Relaxed structures from a DFT study of Ta at the Σ7 (0001) twist grain boundary in hcp Ru

They can include metastable forms and reference structures, such as a clean host or a free molecule. Learned potentials proposed many of the starting structures, and made any amorphous part.

A periodic cell (Ru251Ta), relaxed in r2SCAN with the first 42 atoms held:
252
Lattice="12.3917 0 0 -6.1959 10.7316 0 0 0 25.8435" pbc="T T T"
Ru 8.261 0 1.094
Ru 2.065 3.577 1.094
Ru -4.131 7.154 1.094
Ru 5.596 0.525 1.155
Ru 2.943 1.006 1.155
Ru 0.365 1.547 1.186
Ru 10.049 2.046 1.155
Ru 7.354 2.487 1.186
Ru 4.674 3.119 1.186
Ru -0.6 4.102 1.155
Ru 9.139 4.584 1.155
Ru 6.561 5.124 1.186
Ru 3.853 5.623 1.155
Ru 1.158 6.065 1.186
Ru -1.523 6.697 1.186
Ru 5.596 7.679 1.155
Ru 2.943 8.161 1.155
Ru 0.365 8.702 1.186
Ru -2.343 9.2 1.155
Ru -5.039 9.642 1.186
Ru 4.674 10.274 1.186
Ru 4.131 0 24.749
Ru 6.796 0.525 24.688
Ru 9.449 1.006 24.688
Ru -0.365 1.547 24.658
Ru 2.343 2.046 24.688
Ru 5.038 2.487 24.658
Ru 7.718 3.119 24.658
Ru -2.065 3.577 24.749
Ru 0.6 4.102 24.688
Ru 3.253 4.584 24.688
Ru 5.831 5.124 24.658
Ru 8.539 5.623 24.688
Ru -1.158 6.065 24.658
Ru 1.522 6.697 24.658
Ru 4.131 7.154 24.749
Ru 6.796 7.679 24.688
Ru -2.943 8.161 24.688
Ru -0.365 8.702 24.658
Ru 2.343 9.2 24.688
Ru 5.038 9.642 24.658
Ru -4.674 10.274 24.658
Ru 4.13 0 3.297
Ru 1.485 0.494 3.253
Ru 11.222 1.038 3.252
Ru 8.564 1.528 3.258
Ru 5.879 2.043 3.25
Ru 3.235 2.552 3.254
Ru 0.593 3.075 3.252
Ru 10.324 3.579 3.3
Ru 7.683 4.071 3.258
Ru 5.022 4.617 3.252
Ru 2.368 5.104 3.255
Ru -0.316 5.621 3.255
Ru -2.962 6.127 3.258
Ru 6.787 6.653 3.256
Ru 4.129 7.155 3.299
Ru 1.486 7.649 3.254
Ru -1.17 8.196 3.251
Ru -3.828 8.683 3.254
Ru 5.881 9.198 3.254
Ru 3.236 9.705 3.255
Ru 0.591 10.23 3.255
Ru 8.262 0 5.364
Ru 5.604 0.507 5.378
Ru 2.953 1.023 5.379
Ru 0.303 1.532 5.389
Ru 10.027 2.038 5.37
Ru 7.374 2.539 5.38
Ru 4.718 3.071 5.388
Ru 2.068 3.577 5.362
Ru -0.583 4.091 5.369
Ru 9.15 4.6 5.4
Ru 6.494 5.116 5.381
Ru 3.832 5.623 5.379
Ru 1.177 6.126 5.391
Ru -1.471 6.651 5.379
Ru 8.254 7.157 5.356
Ru 5.606 7.663 5.381
Ru 2.954 8.177 5.381
Ru 0.304 8.689 5.391
Ru -2.361 9.2 5.378
Ru -5.019 9.706 5.39
Ru 4.718 10.223 5.39
Ru 1.476 0.51 7.528
Ru 11.214 1.024 7.525
Ru 8.56 1.534 7.542
Ru 5.891 2.043 7.526
Ru 3.247 2.555 7.54
Ru 0.592 3.068 7.538
Ru -2.052 3.564 7.524
Ru 7.656 4.076 7.509
Ru 5.014 4.606 7.527
Ru 2.358 5.107 7.54
Ru -0.308 5.62 7.53
Ru -2.953 6.151 7.518
Ru 6.788 6.643 7.544
Ru 1.478 7.66 7.529
Ru -1.176 8.186 7.526
Ru -3.835 8.691 7.54
Ru 5.896 9.196 7.53
Ru 3.241 9.707 7.54
Ru 0.59 10.226 7.54
Ru 4.129 7.156 7.558
Ru -2.069 10.727 7.556
Ru 2.069 3.574 9.623
Ru 8.245 7.173 9.63
Ru 2.064 10.728 9.622
Ru 5.598 0.499 9.665
Ru 2.959 1.026 9.665
Ru 0.314 1.532 9.664
Ru 10.025 2.028 9.667
Ru 7.357 2.511 9.671
Ru 4.707 3.084 9.668
Ru -0.569 4.084 9.67
Ta 9.152 4.613 9.7
Ru 6.488 5.117 9.669
Ru 3.821 5.628 9.664
Ru 1.173 6.115 9.667
Ru -1.463 6.677 9.669
Ru 5.604 7.658 9.667
Ru 2.959 8.18 9.665
Ru 0.319 8.695 9.669
Ru -2.368 9.207 9.667
Ru -5.025 9.701 9.669
Ru 4.711 10.23 9.669
Ru 1.517 0.471 11.738
Ru 11.24 1.079 11.736
Ru 5.819 2.026 11.739
Ru 5.026 4.67 11.739
Ru -0.369 5.611 11.741
Ru 1.523 7.615 11.738
Ru -1.153 8.257 11.736
Ru 5.833 9.182 11.741
Ru 8.546 1.533 11.769
Ru 3.257 2.572 11.771
Ru 0.597 3.049 11.77
Ru 7.688 4.008 11.782
Ru 2.338 5.109 11.769
Ru -2.929 6.202 11.823
Ru 6.801 6.621 11.768
Ru 4.127 7.156 11.829
Ru -3.86 8.692 11.774
Ru 3.253 9.72 11.769
Ru 0.6 10.215 11.771
Ru -2.071 10.729 11.833
Ru -2.035 3.55 11.878
Ru 2.069 3.577 14.022
Ru -4.136 7.168 14.041
Ru 2.066 10.729 14.019
Ru 10.869 0.459 14.111
Ru 1.16 1.083 14.116
Ru 3.854 1.532 14.081
Ru 6.562 2.033 14.112
Ru 9.133 2.571 14.09
Ru -0.594 3.05 14.09
Ru 4.679 4.034 14.112
Ru 7.36 4.681 14.137
Ru -2.339 5.103 14.081
Ru 0.367 5.606 14.113
Ru 2.944 6.147 14.08
Ru 5.595 6.626 14.081
Ru -1.524 7.606 14.11
Ru 1.156 8.242 14.11
Ru 3.854 8.687 14.081
Ru 6.562 9.185 14.112
Ru -3.25 9.726 14.086
Ru -0.599 10.206 14.082
Ru 4.133 0.001 16.224
Ru 6.788 0.502 16.181
Ru 9.433 1.026 16.184
Ru -0.313 1.532 16.184
Ru 2.37 2.05 16.182
Ru 5.026 2.539 16.181
Ru 7.681 3.085 16.187
Ru -2.064 3.574 16.233
Ru 0.592 4.077 16.181
Ru 3.238 4.603 16.182
Ru 5.879 5.114 16.188
Ru 8.568 5.63 16.189
Ru -1.17 6.113 16.181
Ru 1.486 6.66 16.179
Ru 4.131 7.155 16.223
Ru 6.785 7.657 16.185
Ru -2.956 8.182 16.185
Ru -0.313 8.688 16.181
Ru 2.369 9.205 16.18
Ru 5.025 9.694 16.181
Ru -4.709 10.237 16.183
Ru 8.26 -0.001 18.29
Ru 10.912 0.504 18.32
Ru 1.177 1.027 18.318
Ru 3.834 1.531 18.307
Ru 6.496 2.043 18.318
Ru 9.148 2.553 18.309
Ru -0.59 3.067 18.309
Ru 2.065 3.577 18.289
Ru 4.716 4.081 18.319
Ru 7.372 4.605 18.322
Ru -2.361 5.108 18.31
Ru 0.302 5.62 18.32
Ru 2.952 6.131 18.304
Ru 5.603 6.646 18.309
Ru -4.131 7.156 18.293
Ru -1.478 7.659 18.319
Ru 1.177 8.182 18.316
Ru 3.833 8.685 18.306
Ru 6.496 9.198 18.318
Ru -3.242 9.708 18.307
Ru -0.591 10.222 18.306
Ru 4.131 0 20.482
Ru 6.787 0.509 20.465
Ru 9.439 1.022 20.466
Ru -0.301 1.533 20.455
Ru 2.362 2.046 20.466
Ru 5.019 2.549 20.455
Ru 7.675 3.071 20.455
Ru -2.065 3.576 20.484
Ru 0.592 4.086 20.464
Ru 3.243 4.6 20.466
Ru 5.894 5.111 20.455
Ru 8.558 5.624 20.465
Ru -1.176 6.127 20.454
Ru 1.479 6.649 20.454
Ru 4.13 7.155 20.482
Ru 6.786 7.664 20.466
Ru -2.953 8.177 20.466
Ru -0.301 8.688 20.455
Ru 2.362 9.2 20.465
Ru 5.019 9.703 20.455
Ru -4.717 10.226 20.455
Ru 8.261 -0.001 22.548
Ru 2.065 3.577 22.548
Ru -4.131 7.153 22.547
Ru 10.905 0.494 22.591
Ru 1.17 1.039 22.59
Ru 3.827 1.526 22.589
Ru 6.51 2.043 22.59
Ru 9.155 2.551 22.589
Ru -0.592 3.076 22.589
Ru 4.709 4.071 22.59
Ru 7.366 4.616 22.591
Ru -2.369 5.104 22.589
Ru 0.314 5.62 22.591
Ru 2.959 6.128 22.589
Ru 5.604 6.653 22.589
Ru -1.486 7.648 22.59
Ru 1.17 8.193 22.59
Ru 3.827 8.681 22.589
Ru 6.51 9.197 22.591
Ru -3.237 9.705 22.59
Ru -0.592 10.23 22.589

A periodic cell (Ru251Ta), relaxed in r2SCAN with the first 42 atoms held:
252
Lattice="12.3917 0 0 -6.1959 10.7316 0 0 0 25.8435" pbc="T T T"
Ru 8.261 0 1.094
Ru 2.065 3.577 1.094
Ru -4.131 7.154 1.094
Ru 5.596 0.525 1.155
Ru 2.943 1.006 1.155
Ru 0.365 1.547 1.186
Ru 10.049 2.046 1.155
Ru 7.354 2.487 1.186
Ru 4.674 3.119 1.186
Ru -0.6 4.102 1.155
Ru 9.139 4.584 1.155
Ru 6.561 5.124 1.186
Ru 3.853 5.623 1.155
Ru 1.158 6.065 1.186
Ru -1.523 6.697 1.186
Ru 5.596 7.679 1.155
Ru 2.943 8.161 1.155
Ru 0.365 8.702 1.186
Ru -2.343 9.2 1.155
Ru -5.039 9.642 1.186
Ru 4.674 10.274 1.186
Ru 4.131 0 24.749
Ru 6.796 0.525 24.688
Ru 9.449 1.006 24.688
Ru -0.365 1.547 24.658
Ru 2.343 2.046 24.688
Ru 5.038 2.487 24.658
Ru 7.718 3.119 24.658
Ru -2.065 3.577 24.749
Ru 0.6 4.102 24.688
Ru 3.253 4.584 24.688
Ru 5.831 5.124 24.658
Ru 8.539 5.623 24.688
Ru -1.158 6.065 24.658
Ru 1.522 6.697 24.658
Ru 4.131 7.154 24.749
Ru 6.796 7.679 24.688
Ru -2.943 8.161 24.688
Ru -0.365 8.702 24.658
Ru 2.343 9.2 24.688
Ru 5.038 9.642 24.658
Ru -4.674 10.274 24.658
Ru 1.485 0.494 3.255
Ru 11.218 1.039 3.252
Ru 8.563 1.527 3.255
Ru 5.882 2.043 3.251
Ru 3.234 2.554 3.257
Ru 0.593 3.076 3.257
Ru 10.323 3.578 3.294
Ru 7.681 4.072 3.253
Ru 5.025 4.617 3.255
Ru 2.366 5.103 3.258
Ru -0.316 5.621 3.255
Ru -2.961 6.129 3.256
Ru 6.787 6.654 3.256
Ru 4.131 7.158 3.294
Ru 1.485 7.651 3.251
Ru -1.172 8.194 3.254
Ru -3.829 8.681 3.256
Ru 5.881 9.198 3.254
Ru 3.236 9.706 3.254
Ru 0.591 10.23 3.255
Ru -2.064 10.729 3.294
Ru 8.261 0 5.362
Ru 5.605 0.508 5.377
Ru 2.948 1.015 5.367
Ru 0.304 1.523 5.378
Ru 10.03 2.047 5.377
Ru 7.376 2.549 5.39
Ru 4.725 3.079 5.378
Ru 2.065 3.577 5.387
Ru -0.595 4.093 5.367
Ru 9.147 4.6 5.379
Ru 6.497 5.111 5.392
Ru 3.843 5.623 5.367
Ru 1.167 6.129 5.378
Ru -1.479 6.648 5.392
Ru -4.13 7.154 5.365
Ru 5.606 7.665 5.379
Ru 2.954 8.177 5.377
Ru 0.301 8.69 5.39
Ru -2.361 9.198 5.379
Ru -5.018 9.704 5.392
Ru 4.715 10.224 5.39
Ru 1.48 0.51 7.535
Ru 11.211 1.027 7.526
Ru 8.562 1.531 7.539
Ru 5.895 2.043 7.526
Ru 3.26 2.539 7.515
Ru 0.567 3.06 7.516
Ru 7.671 4.082 7.529
Ru 5.012 4.605 7.535
Ru 2.365 5.132 7.515
Ru -0.3 5.617 7.535
Ru -2.956 6.132 7.542
Ru 6.786 6.647 7.541
Ru 1.478 7.662 7.525
Ru -1.176 8.18 7.529
Ru -3.834 8.684 7.542
Ru 5.894 9.201 7.529
Ru 3.238 9.704 7.539
Ru 0.587 10.228 7.539
Ru 10.321 3.579 7.555
Ru 4.133 7.157 7.555
Ru -2.067 10.727 7.555
Ru 8.26 0 9.621
Ru -4.131 7.154 9.625
Ru 5.605 0.499 9.665
Ru 2.959 1.001 9.674
Ru 0.303 1.504 9.67
Ru 10.02 2.05 9.665
Ru 7.372 2.533 9.665
Ru 4.74 3.088 9.67
Ta 2.065 3.577 9.651
Ru -0.613 4.09 9.674
Ru 9.149 4.603 9.668
Ru 6.512 5.112 9.668
Ru 3.848 5.639 9.673
Ru 1.15 6.138 9.669
Ru -1.489 6.66 9.668
Ru 5.607 7.66 9.668
Ru 2.961 8.182 9.665
Ru 0.315 8.695 9.666
Ru -2.366 9.199 9.667
Ru -5.025 9.689 9.667
Ru 4.702 10.234 9.666
Ru 1.524 0.454 11.743
Ru 11.221 1.08 11.734
Ru 5.844 2.025 11.735
Ru 7.713 4.031 11.739
Ru 5.038 4.67 11.743
Ru -0.37 5.607 11.744
Ru 1.519 7.627 11.734
Ru -1.154 8.242 11.738
Ru 5.828 9.19 11.739
Ru 8.541 1.532 11.77
Ru 3.268 2.567 11.81
Ru 0.588 3.04 11.811
Ru 10.318 3.577 11.832
Ru 2.336 5.124 11.811
Ru -2.945 6.148 11.771
Ru 6.796 6.63 11.772
Ru 4.133 7.161 11.832
Ru -3.854 8.684 11.772
Ru 3.251 9.722 11.77
Ru 0.597 10.209 11.77
Ru -2.062 10.725 11.832
Ru 8.262 0 14.022
Ru 2.066 3.577 14.001
Ru -4.13 7.154 14.018
Ru 10.873 0.462 14.114
Ru 1.157 1.095 14.113
Ru 3.859 1.518 14.102
Ru 6.556 2.029 14.114
Ru 9.138 2.57 14.084
Ru -0.613 3.053 14.102
Ru 4.67 4.031 14.113
Ru 7.352 4.666 14.11
Ru -2.344 5.109 14.084
Ru 0.371 5.604 14.113
Ru 2.952 6.158 14.102
Ru 5.599 6.629 14.084
Ru -1.52 7.61 14.111
Ru 1.16 8.239 14.113
Ru 3.855 8.687 14.083
Ru 6.563 9.185 14.11
Ru -3.252 9.722 14.084
Ru -0.598 10.203 14.084
Ru 6.789 0.501 16.183
Ru 9.433 1.025 16.183
Ru -0.312 1.534 16.186
Ru 2.368 2.052 16.189
Ru 5.026 2.539 16.185
Ru 7.681 3.083 16.18
Ru -2.067 3.578 16.223
Ru 0.595 4.079 16.189
Ru 3.237 4.601 16.189
Ru 5.883 5.11 16.183
Ru 8.564 5.628 16.182
Ru -1.17 6.116 16.182
Ru 1.486 6.659 16.185
Ru 4.134 7.156 16.223
Ru 6.789 7.657 16.182
Ru -2.958 8.179 16.182
Ru -0.313 8.687 16.181
Ru 2.369 9.205 16.183
Ru 5.027 9.693 16.18
Ru -4.71 10.237 16.182
Ru -2.064 10.729 16.223
Ru 8.262 0 18.291
Ru 10.912 0.505 18.317
Ru 1.178 1.026 18.319
Ru 3.834 1.529 18.309
Ru 6.498 2.043 18.317
Ru 9.148 2.554 18.307
Ru -0.593 3.068 18.31
Ru 2.066 3.577 18.291
Ru 4.718 4.083 18.319
Ru 7.373 4.604 18.318
Ru -2.362 5.109 18.307
Ru 0.3 5.621 18.319
Ru 2.954 6.132 18.309
Ru 5.606 6.645 18.307
Ru -4.13 7.154 18.289
Ru -1.478 7.659 18.318
Ru 1.177 8.182 18.317
Ru 3.834 8.685 18.307
Ru 6.497 9.198 18.318
Ru -3.243 9.708 18.306
Ru -0.591 10.221 18.308
Ru 4.131 -0.001 20.482
Ru 6.788 0.509 20.466
Ru 9.439 1.023 20.467
Ru -0.301 1.533 20.454
Ru 2.362 2.046 20.466
Ru 5.019 2.549 20.454
Ru 7.675 3.072 20.455
Ru -2.066 3.577 20.482
Ru 0.591 4.086 20.466
Ru 3.243 4.6 20.466
Ru 5.895 5.11 20.456
Ru 8.558 5.623 20.466
Ru -1.177 6.127 20.456
Ru 1.479 6.649 20.454
Ru 4.131 7.154 20.482
Ru 6.788 7.664 20.465
Ru -2.952 8.177 20.466
Ru -0.301 8.687 20.455
Ru 2.362 9.2 20.466
Ru 5.019 9.704 20.455
Ru -4.717 10.226 20.456
Ru 8.261 -0.001 22.548
Ru 2.065 3.576 22.547
Ru -4.131 7.154 22.547
Ru 10.906 0.494 22.59
Ru 1.17 1.039 22.591
Ru 3.827 1.526 22.59
Ru 6.51 2.043 22.59
Ru 9.154 2.551 22.589
Ru -0.592 3.076 22.59
Ru 4.71 4.071 22.59
Ru 7.366 4.615 22.591
Ru -2.369 5.103 22.59
Ru 0.314 5.62 22.59
Ru 2.959 6.128 22.591
Ru 5.604 6.653 22.589
Ru -1.486 7.649 22.591
Ru 1.171 8.193 22.59
Ru 3.827 8.681 22.589
Ru 6.51 9.197 22.591
Ru -3.237 9.705 22.59
Ru -0.592 10.23 22.589

A periodic cell (Ru251Ta), relaxed in r2SCAN with the first 42 atoms held:
252
Lattice="12.3917 0 0 -6.1959 10.7316 0 0 0 25.8435" pbc="T T T"
Ru 8.261 0 1.094
Ru 2.065 3.577 1.094
Ru -4.131 7.154 1.094
Ru 5.596 0.525 1.155
Ru 2.943 1.006 1.155
Ru 0.365 1.547 1.186
Ru 10.049 2.046 1.155
Ru 7.354 2.487 1.186
Ru 4.674 3.119 1.186
Ru -0.6 4.102 1.155
Ru 9.139 4.584 1.155
Ru 6.561 5.124 1.186
Ru 3.853 5.623 1.155
Ru 1.158 6.065 1.186
Ru -1.523 6.697 1.186
Ru 5.596 7.679 1.155
Ru 2.943 8.161 1.155
Ru 0.365 8.702 1.186
Ru -2.343 9.2 1.155
Ru -5.039 9.642 1.186
Ru 4.674 10.274 1.186
Ru 4.131 0 24.749
Ru 6.796 0.525 24.688
Ru 9.449 1.006 24.688
Ru -0.365 1.547 24.658
Ru 2.343 2.046 24.688
Ru 5.038 2.487 24.658
Ru 7.718 3.119 24.658
Ru -2.065 3.577 24.749
Ru 0.6 4.102 24.688
Ru 3.253 4.584 24.688
Ru 5.831 5.124 24.658
Ru 8.539 5.623 24.688
Ru -1.158 6.065 24.658
Ru 1.522 6.697 24.658
Ru 4.131 7.154 24.749
Ru 6.796 7.679 24.688
Ru -2.943 8.161 24.688
Ru -0.365 8.702 24.658
Ru 2.343 9.2 24.688
Ru 5.038 9.642 24.658
Ru -4.674 10.274 24.658
Ru 4.13 0.002 3.299
Ru 1.483 0.494 3.252
Ru 11.219 1.041 3.254
Ru 8.564 1.528 3.253
Ru 5.879 2.047 3.256
Ru 3.236 2.553 3.257
Ru 0.588 3.078 3.253
Ru -2.066 3.579 3.298
Ru 7.68 4.073 3.254
Ru 5.023 4.616 3.257
Ru 2.367 5.105 3.256
Ru -0.317 5.622 3.254
Ru -2.961 6.13 3.256
Ru 6.787 6.657 3.252
Ru 4.129 7.158 3.296
Ru 1.484 7.65 3.253
Ru -1.173 8.195 3.255
Ru -3.829 8.682 3.255
Ru 5.88 9.199 3.253
Ru 3.234 9.707 3.254
Ru 0.591 10.23 3.253
Ru 8.26 0.001 5.361
Ru 5.601 0.505 5.371
Ru 2.953 1.018 5.372
Ru 0.299 1.536 5.389
Ru 10.03 2.048 5.379
Ru 7.377 2.558 5.383
Ru 4.714 3.074 5.41
Ru 2.061 3.585 5.357
Ru -0.594 4.089 5.379
Ru 9.146 4.601 5.38
Ru 6.505 5.114 5.383
Ru 3.825 5.628 5.37
Ru 1.175 6.128 5.391
Ru -1.481 6.651 5.392
Ru -4.131 7.158 5.363
Ru 5.604 7.666 5.377
Ru 2.951 8.182 5.378
Ru 0.301 8.688 5.391
Ru -2.364 9.203 5.38
Ru -5.022 9.703 5.39
Ru 4.715 10.228 5.39
Ru 1.471 0.508 7.527
Ru 11.214 1.031 7.528
Ru 8.554 1.535 7.541
Ru 5.904 2.033 7.504
Ru 3.222 2.55 7.518
Ru 0.581 3.074 7.538
Ru 7.666 4.085 7.533
Ru 5.015 4.627 7.509
Ru 2.361 5.11 7.544
Ru -0.307 5.625 7.529
Ru -2.956 6.135 7.54
Ru 6.786 6.652 7.54
Ru 1.477 7.661 7.529
Ru -1.181 8.184 7.529
Ru -3.837 8.693 7.54
Ru 5.887 9.198 7.527
Ru 3.237 9.718 7.54
Ru 0.586 10.224 7.541
Ru 4.129 0.007 7.559
Ru 10.319 3.58 7.557
Ru 4.127 7.162 7.557
Ru 8.256 0.001 9.623
Ru 2.039 3.592 9.627
Ru -4.127 7.166 9.621
Ru 5.604 0.483 9.676
Ru 2.945 1.003 9.664
Ru 0.305 1.54 9.668
Ru 10.024 2.051 9.665
Ru 7.382 2.546 9.674
Ta 4.716 3.097 9.703
Ru -0.601 4.087 9.667
Ru 9.155 4.608 9.665
Ru 6.531 5.131 9.678
Ru 3.806 5.653 9.675
Ru 1.167 6.122 9.666
Ru -1.489 6.664 9.667
Ru 5.602 7.664 9.666
Ru 2.958 8.195 9.666
Ru 0.313 8.686 9.668
Ru -2.372 9.206 9.665
Ru -5.035 9.696 9.666
Ru 4.706 10.244 9.667
Ru 1.507 0.458 11.739
Ru 11.228 1.096 11.74
Ru 7.712 4.04 11.739
Ru -0.37 5.616 11.741
Ru 1.523 7.617 11.737
Ru -1.162 8.243 11.737
Ru 5.822 9.192 11.739
Ru 4.118 0.013 11.831
Ru 8.539 1.532 11.768
Ru 5.821 2.019 11.795
Ru 3.207 2.546 11.802
Ru 0.586 3.063 11.767
Ru 10.319 3.583 11.831
Ru 5.054 4.743 11.798
Ru 2.335 5.107 11.769
Ru -2.943 6.155 11.77
Ru 6.804 6.653 11.767
Ru 4.129 7.174 11.832
Ru -3.856 8.698 11.769
Ru 3.248 9.742 11.772
Ru 0.602 10.198 11.772
Ru 8.261 0.001 14.021
Ru 2.06 3.576 14.034
Ru -4.122 7.153 14.02
Ru 10.874 0.452 14.111
Ru 1.165 1.083 14.116
Ru 3.87 1.516 14.098
Ru 6.586 2.025 14.136
Ru 9.142 2.568 14.084
Ru -0.6 3.045 14.083
Ru 4.66 3.998 14.107
Ru 7.356 4.656 14.112
Ru -2.341 5.105 14.079
Ru 0.371 5.6 14.112
Ru 2.949 6.139 14.081
Ru 5.597 6.629 14.081
Ru -1.515 7.609 14.113
Ru 1.162 8.235 14.111
Ru 3.856 8.682 14.081
Ru 6.566 9.178 14.109
Ru -3.248 9.715 14.083
Ru -0.597 10.2 14.087
Ru 6.791 0.49 16.19
Ru 9.437 1.02 16.183
Ru -0.31 1.528 16.181
Ru 2.374 2.047 16.185
Ru 5.031 2.532 16.195
Ru 7.687 3.081 16.186
Ru -2.06 3.574 16.224
Ru 0.592 4.075 16.186
Ru 3.243 4.597 16.18
Ru 5.883 5.104 16.177
Ru 8.568 5.623 16.182
Ru -1.167 6.111 16.18
Ru 1.49 6.654 16.181
Ru 4.135 7.149 16.221
Ru 6.791 7.65 16.18
Ru -2.955 8.175 16.182
Ru -0.308 8.683 16.183
Ru 2.373 9.2 16.182
Ru 5.029 9.688 16.179
Ru -4.706 10.231 16.179
Ru -2.061 10.724 16.23
Ru 10.916 0.501 18.317
Ru 1.18 1.023 18.317
Ru 3.836 1.525 18.31
Ru 6.502 2.038 18.322
Ru 9.153 2.55 18.307
Ru -0.589 3.064 18.307
Ru 2.068 3.574 18.291
Ru 4.719 4.079 18.32
Ru 7.375 4.603 18.319
Ru -2.36 5.104 18.306
Ru 0.304 5.617 18.318
Ru 2.956 6.128 18.306
Ru 5.607 6.641 18.306
Ru -4.128 7.15 18.289
Ru -1.476 7.655 18.317
Ru 1.18 8.177 18.318
Ru 3.837 8.681 18.305
Ru 6.5 9.194 18.315
Ru -3.241 9.704 18.308
Ru -0.589 10.216 18.311
Ru 2.07 10.726 18.291
Ru 6.79 0.506 20.466
Ru 9.441 1.02 20.466
Ru -0.299 1.53 20.454
Ru 2.363 2.044 20.465
Ru 5.021 2.547 20.457
Ru 7.678 3.07 20.453
Ru -2.063 3.575 20.482
Ru 0.593 4.084 20.465
Ru 3.245 4.598 20.466
Ru 5.896 5.108 20.455
Ru 8.56 5.621 20.465
Ru -1.176 6.124 20.455
Ru 1.481 6.646 20.454
Ru 4.133 7.152 20.481
Ru 6.789 7.661 20.464
Ru -2.951 8.174 20.466
Ru -0.299 8.684 20.455
Ru 2.365 9.197 20.465
Ru 5.021 9.701 20.454
Ru -4.715 10.223 20.455
Ru -2.064 10.729 20.483
Ru 2.066 3.575 22.548
Ru -4.13 7.153 22.547
Ru 2.066 10.729 22.547
Ru 10.907 0.493 22.59
Ru 1.171 1.037 22.591
Ru 3.827 1.525 22.589
Ru 6.511 2.042 22.591
Ru 9.155 2.549 22.589
Ru -0.591 3.074 22.589
Ru 4.71 4.071 22.59
Ru 7.367 4.615 22.591
Ru -2.368 5.102 22.589
Ru 0.315 5.619 22.59
Ru 2.96 6.127 22.589
Ru 5.605 6.652 22.589
Ru -1.485 7.647 22.591
Ru 1.171 8.191 22.59
Ru 3.828 8.679 22.589
Ru 6.511 9.196 22.59
Ru -3.236 9.704 22.589
Ru -0.591 10.229 22.589
